Relaxed point defects in Ta41Si23 (P422)

Each is one defect in a periodic cell, named by the atoms that it adds and removes. Nearby atoms may have rearranged, and its site needn't be the most stable one. Unless it was free, the lattice is the bulk crystal's, which may come from another functional.

One Ta vacancy (Si23Ta40), relaxed in r2SCAN:
63
Lattice="9.2608 0 0 0 9.2608 0 0 0 11.8974" pbc="T T T"
Si 4.63 0 0
Si 0 4.63 0
Si 4.63 4.63 0
Ta 2.292 0.786 1.171
Ta 5.405 2.315 1.195
Ta 8.475 2.292 1.171
Ta 2.315 3.856 1.195
Ta 6.945 5.405 1.195
Ta 3.856 6.945 1.195
Ta 0.786 6.968 1.171
Ta 6.968 8.475 1.171
Ta 0 0 3.026
Ta 4.63 0 2.96
Si 6.955 1.105 2.962
Si 1.105 2.306 2.962
Si 3.5 2.308 2.96
Si 6.953 3.5 2.96
Ta 0 4.63 2.96
Ta 4.63 4.63 2.977
Si 2.308 5.76 2.96
Si 5.76 6.953 2.96
Si 8.156 6.955 2.962
Si 2.306 8.156 2.962
Ta 5.408 2.313 4.748
Ta 2.313 3.853 4.748
Ta 6.948 5.408 4.748
Ta 3.853 6.948 4.748
Ta 2.318 0.786 4.757
Ta 8.475 2.318 4.757
Ta 0.786 6.943 4.757
Ta 6.943 8.475 4.757
Si 0 0 5.949
Si 4.63 0 5.949
Si 0 4.63 5.949
Si 4.63 4.63 5.949
Ta 6.943 0.786 7.14
Ta 0.786 2.318 7.14
Ta 3.853 2.313 7.15
Ta 6.948 3.853 7.15
Ta 2.313 5.408 7.15
Ta 5.408 6.948 7.15
Ta 8.475 6.943 7.14
Ta 2.318 8.475 7.14
Ta 0 0 8.872
Ta 4.63 0 8.938
Si 2.306 1.105 8.936
Si 5.76 2.308 8.937
Si 8.156 2.306 8.936
Si 2.308 3.5 8.937
Ta 0 4.63 8.938
Ta 4.63 4.63 8.92
Si 6.953 5.76 8.937
Si 1.105 6.955 8.936
Si 3.5 6.953 8.937
Si 6.955 8.156 8.936
Ta 6.968 0.786 10.726
Ta 0.786 2.292 10.726
Ta 3.856 2.315 10.703
Ta 6.945 3.856 10.703
Ta 2.315 5.405 10.703
Ta 5.405 6.945 10.703
Ta 8.475 6.968 10.726
Ta 2.292 8.475 10.726
